Relaxed surfaces of Y2BC2H (Pnma)

Miller indices refer to the conventional cell with roughly a = 9.2 Å, b = 3.6 Å, c = 10.0 Å. A slab's termination, or an adsorbate's site, needn't be the most stable one. Unless it was free, the lattice is the bulk crystal's, which may come from another functional.

A (110) slab (12 B, 24 C, 12 H and 24 Y atoms), relaxed in r2SCAN with the first 28 atoms held:
72
Lattice="9.9544 0 0 0 10.0237 0 0 0 25.8696" pbc="T T F"
H 4.962 0.919 11.078
Y 0.18 8.441 11.156
Y 5.482 3.429 11.286
H 0.7 5.931 11.364
C 6.591 5.493 11.729
C 1.823 2.213 11.812
Y 6.917 9.815 11.859
B 7.316 6.706 12.018
B 2.638 3.317 12.138
Y 3.038 0.208 12.297
C 8.131 7.811 12.343
C 3.363 4.53 12.427
H 9.255 4.093 12.792
Y 4.473 6.595 12.87
Y 9.775 1.583 13
H 4.993 9.105 13.078
C 0.93 9.542 13.443
C 6.116 2.799 13.526
Y 1.255 5.22 13.573
B 1.655 8.329 13.732
B 6.931 1.695 13.852
Y 7.331 4.804 14.011
C 7.656 0.481 14.141
C 2.469 7.225 14.057
H 3.593 0.919 14.506
Y 8.765 8.441 14.584
Y 4.113 3.429 14.714
H 9.285 5.931 14.792
H 6.319 0.461 7.555
Y 6.394 3.473 7.94
C 7.535 5.389 8.143
B 8.323 6.564 8.386
C 3.365 2.061 8.452
Y 8.125 9.5 8.615
B 3.918 3.318 8.785
Y 4.378 0.164 9.01
C 4.635 4.524 9.159
C 9.042 7.507 9.185
H 0.766 4.04 9.507
Y 1.321 1.684 9.647
Y 5.874 6.5 9.576
H 6.318 8.992 9.68
C 7.431 2.75 9.87
C 2.261 9.6 10.093
Y 2.626 5.288 10.169
B 8.267 1.68 10.259
Y 8.771 4.908 10.284
B 2.962 8.366 10.305
C 9.013 0.479 10.601
C 3.858 7.305 10.595
C 0.434 2.293 15.274
C 5.234 5.491 15.269
B 1.331 3.354 15.564
B 5.98 6.692 15.611
Y 5.476 9.92 15.586
Y 1.667 0.276 15.701
C 2.032 4.588 15.776
C 6.816 7.762 16
H 7.929 3.98 16.189
Y 2.972 6.696 16.223
Y 8.373 1.488 16.294
H 3.527 9.052 16.362
C 5.205 2.495 16.684
C 9.612 9.536 16.711
Y 9.869 5.176 16.86
B 0.375 8.33 17.085
Y 6.122 4.488 17.255
C 0.927 7.073 17.418
B 5.925 1.552 17.483
C 6.712 0.378 17.727
Y 7.853 8.485 17.93
H 7.928 5.473 18.315

A (110) slab (12 B, 24 C, 12 H and 24 Y atoms), relaxed in r2SCAN with the first 32 atoms held:
72
Lattice="9.9544 0 0 0 10.0237 0 0 0 26.1152" pbc="T T F"
C 0.93 9.542 10.994
C 6.116 2.799 11.078
Y 1.255 5.22 11.124
B 1.655 8.329 11.284
B 6.931 1.695 11.403
Y 7.331 4.804 11.563
C 2.469 7.225 11.609
C 7.656 0.481 11.693
H 3.593 0.919 12.058
Y 8.765 8.441 12.136
Y 4.113 3.429 12.265
H 9.285 5.931 12.343
C 5.222 5.493 12.708
C 0.455 2.213 12.792
Y 5.548 9.815 12.838
B 5.947 6.706 12.998
B 1.269 3.317 13.117
Y 1.669 0.208 13.277
C 6.762 7.811 13.323
C 1.995 4.53 13.407
H 7.886 4.093 13.772
Y 3.104 6.595 13.85
Y 8.406 1.583 13.979
H 3.624 9.105 14.057
C 9.515 9.542 14.422
C 4.748 2.799 14.506
Y 9.841 5.22 14.552
B 0.286 8.329 14.712
B 5.562 1.695 14.831
Y 5.962 4.804 14.991
C 1.101 7.225 15.037
C 6.287 0.481 15.121
B 8.469 1.569 7.984
C 7.586 2.684 8.062
Y 8.538 4.702 8.301
C 9.111 0.336 8.369
H 0.442 6.073 8.612
H 4.919 0.914 8.694
Y 5.44 3.385 8.949
Y 0.082 8.411 8.941
C 6.562 5.467 9.329
Y 6.955 9.983 9.351
B 7.255 6.713 9.538
C 2.036 2.261 9.704
B 2.76 3.464 9.758
C 8.067 7.824 9.872
Y 3.117 0.369 10.019
C 3.47 4.659 10.081
H 9.254 4.157 10.309
Y 9.821 1.608 10.42
H 4.997 9.032 10.529
Y 4.565 6.554 10.569
Y 2.652 3.47 15.546
H 2.22 0.992 15.586
Y 7.35 8.416 15.695
H 7.917 5.867 15.806
C 3.747 5.365 16.034
Y 4.1 9.654 16.097
C 9.104 2.199 16.244
B 4.457 6.56 16.358
C 5.181 7.763 16.411
B 9.916 3.31 16.577
Y 0.262 0.041 16.764
C 0.655 4.556 16.786
Y 7.135 1.612 17.174
Y 1.777 6.638 17.166
H 2.298 9.11 17.421
H 6.775 3.951 17.504
C 8.06 9.687 17.746
Y 8.633 5.321 17.814
C 9.585 7.34 18.054
B 8.702 8.455 18.132

A (100) slab (8 B, 16 C, 8 H and 16 Y atoms), relaxed in r2SCAN with the first 26 atoms held:
48
Lattice="3.6912 0 0 0 10.0237 0 0 0 33.4397" pbc="T T F"
Y 2.768 1.583 11.923
Y 0.923 8.441 12.272
H 2.768 4.093 12.483
C 0.923 0.481 13.467
C 2.768 7.811 13.692
Y 0.923 4.804 13.817
B 0.923 1.695 14.248
B 2.768 6.706 14.57
Y 2.768 9.815 15
C 0.923 2.799 15.125
C 2.768 5.493 15.35
H 0.923 9.105 16.335
Y 2.768 3.429 16.545
Y 0.923 6.595 16.895
H 2.768 0.919 17.105
C 0.923 4.53 18.089
C 2.768 7.225 18.315
Y 0.923 0.208 18.44
B 0.923 3.317 18.87
B 2.768 8.329 19.192
Y 2.768 5.22 19.622
C 0.923 2.213 19.747
C 2.768 9.542 19.973
H 0.923 5.931 20.957
Y 2.768 1.583 21.167
Y 0.923 8.441 21.517
H 2.768 0.507 7.86
Y 0.923 6.542 7.903
C 0.923 4.569 8.814
C 2.768 7.181 9.079
Y 0.923 0.453 9.165
B 0.923 3.321 9.486
B 2.768 8.358 9.891
Y 2.768 4.951 10.376
C 0.923 2.361 10.543
C 2.768 9.565 10.663
H 0.923 5.887 11.703
H 2.768 4.136 21.736
C 0.923 0.459 22.776
C 2.768 7.662 22.897
Y 0.923 5.073 23.064
B 0.923 1.666 23.549
B 2.768 6.702 23.954
Y 2.768 9.571 24.275
C 0.923 2.843 24.361
C 2.768 5.455 24.626
Y 2.768 3.481 25.536
H 0.923 9.517 25.58

A (111) slab (16 B, 32 C, 16 H and 32 Y atoms), relaxed in r2SCAN with the first 41 atoms held:
96
Lattice="9.9544 0 0 1.3687 10.5937 0 0 0 29.2428" pbc="T T F"
H 2.069 6.952 11.862
Y 1.189 2.309 12.003
C 7.96 6.42 12.066
C 4.732 5.283 12.415
Y 1.548 9.394 12.478
H 0.669 4.751 12.619
C 9.025 0.897 12.727
B 8.685 7.474 12.732
B 8.3 2.139 12.845
C 7.485 3.289 12.895
H 4.962 1.193 13.214
C 9.5 8.414 13.397
Y 5.841 7.093 13.502
Y 8.285 10.468 13.587
Y 2.624 5.565 13.722
Y 8.699 5.029 14.002
Y 3.038 0.126 14.137
Y 5.482 3.501 14.222
C 1.823 2.18 14.327
H 6.361 9.401 14.511
C 3.838 7.305 14.83
B 3.023 8.455 14.879
B 2.638 3.12 14.992
C 2.298 9.696 14.998
H 10.654 5.843 15.106
Y 9.775 1.2 15.247
C 6.591 5.311 15.309
C 3.363 4.174 15.659
Y 10.134 8.285 15.721
H 9.255 3.642 15.863
B 7.316 6.365 15.976
C 9.025 10.382 15.97
B 6.931 1.029 16.089
C 6.116 2.179 16.138
H 3.593 0.084 16.457
C 8.131 7.304 16.641
Y 4.473 5.984 16.746
Y 6.917 9.358 16.831
Y 1.255 4.456 16.966
Y 7.331 3.92 17.246
Y 3.038 9.61 17.381
Y 5.811 2.078 7.897
H 7.874 1.624 8.014
C 4.78 4.144 7.999
Y 8.021 5.794 7.959
B 5.407 5.301 8.527
C 3.616 1.138 8.611
B 4.622 0.092 8.674
C 9.169 7.453 8.9
Y 2.682 3.334 8.952
C 7.341 10.437 9.059
C 6.096 6.372 9.229
B 10.073 8.484 9.335
Y 1.596 0.017 9.41
B 9.695 3.222 9.534
C 8.901 4.411 9.546
C 0.541 2.027 9.604
H 2.173 5.607 9.588
Y 8.161 0.747 10.042
C 10.978 9.336 10.048
H 6.326 2.359 10.059
Y 7.251 8.248 10.208
Y 4.03 6.631 10.498
Y 10.149 6.169 10.662
Y 4.567 1.106 10.994
Y 6.879 4.557 10.961
C 3.294 3.161 11.196
H 7.818 10.592 11.486
C 5.229 8.433 11.574
B 4.361 9.539 11.667
C 2.252 0.172 11.807
B 4.045 4.184 11.788
Y 4.226 2.337 17.618
H 5.083 8.223 17.742
C 0.337 1.17 17.894
B 1.533 1.936 18.143
C 10.805 8.55 18.147
C 2.469 6.189 18.176
B 1.637 7.357 18.219
Y 9.652 10.58 18.341
H 9.277 4.566 18.445
C 5.278 4.28 18.637
C 2.153 3.076 18.802
Y 8.776 7.193 18.884
H 7.858 2.485 18.961
C 7.655 9.218 19.125
B 5.969 5.376 19.337
B 7.127 10.541 19.44
H 3.813 9.35 19.522
C 5.249 1.246 19.605
Y 9.872 2.812 19.709
Y 3.205 4.829 19.785
Y 5.672 8.329 19.895
C 6.733 6.272 20.122
Y 6.367 2.977 20.41
H 8.365 2.685 21.349

A (101) slab (8 B, 16 C, 8 H and 16 Y atoms), relaxed in r2SCAN with the first 18 atoms held:
48
Lattice="3.6912 0 0 0 13.636 0 0 0 28.2355" pbc="T T F"
H 2.768 3.27 11.626
Y 0.923 11.821 11.843
Y 0.923 4.697 12.125
C 2.768 6.244 12.785
Y 2.768 1.045 12.916
Y 0.923 8.1 13.173
C 2.768 12.354 13.438
B 2.768 10.933 13.686
C 2.768 9.526 13.79
C 0.923 4.11 14.446
B 0.923 2.703 14.549
C 0.923 1.282 14.798
Y 2.768 5.536 15.063
Y 0.923 12.591 15.32
C 0.923 7.392 15.451
Y 2.768 8.939 16.11
Y 2.768 1.815 16.393
H 0.923 10.366 16.61
C 0.923 9.061 8.131
B 0.923 10.493 8.163
Y 0.923 6.886 8.695
C 0.923 1.786 8.825
C 0.923 11.703 8.925
Y 2.768 3.179 9.198
Y 2.768 13.244 9.223
Y 2.768 9.673 9.682
H 0.923 4.503 9.804
C 2.768 7.106 10.052
B 0.923 1.312 10.182
H 2.768 11.642 10.733
H 0.923 9.608 11.212
C 0.923 0.469 11.33
B 2.768 6.679 11.405
B 0.923 6.957 16.83
C 2.768 13.167 16.906
H 2.768 4.028 17.024
H 0.923 1.994 17.502
B 2.768 12.324 18.053
C 0.923 6.53 18.184
H 2.768 9.133 18.432
Y 0.923 3.963 18.554
Y 0.923 0.392 19.013
Y 0.923 10.457 19.038
C 2.768 1.933 19.311
C 2.768 11.85 19.411
Y 2.768 6.75 19.54
B 2.768 3.143 20.073
C 2.768 4.575 20.104
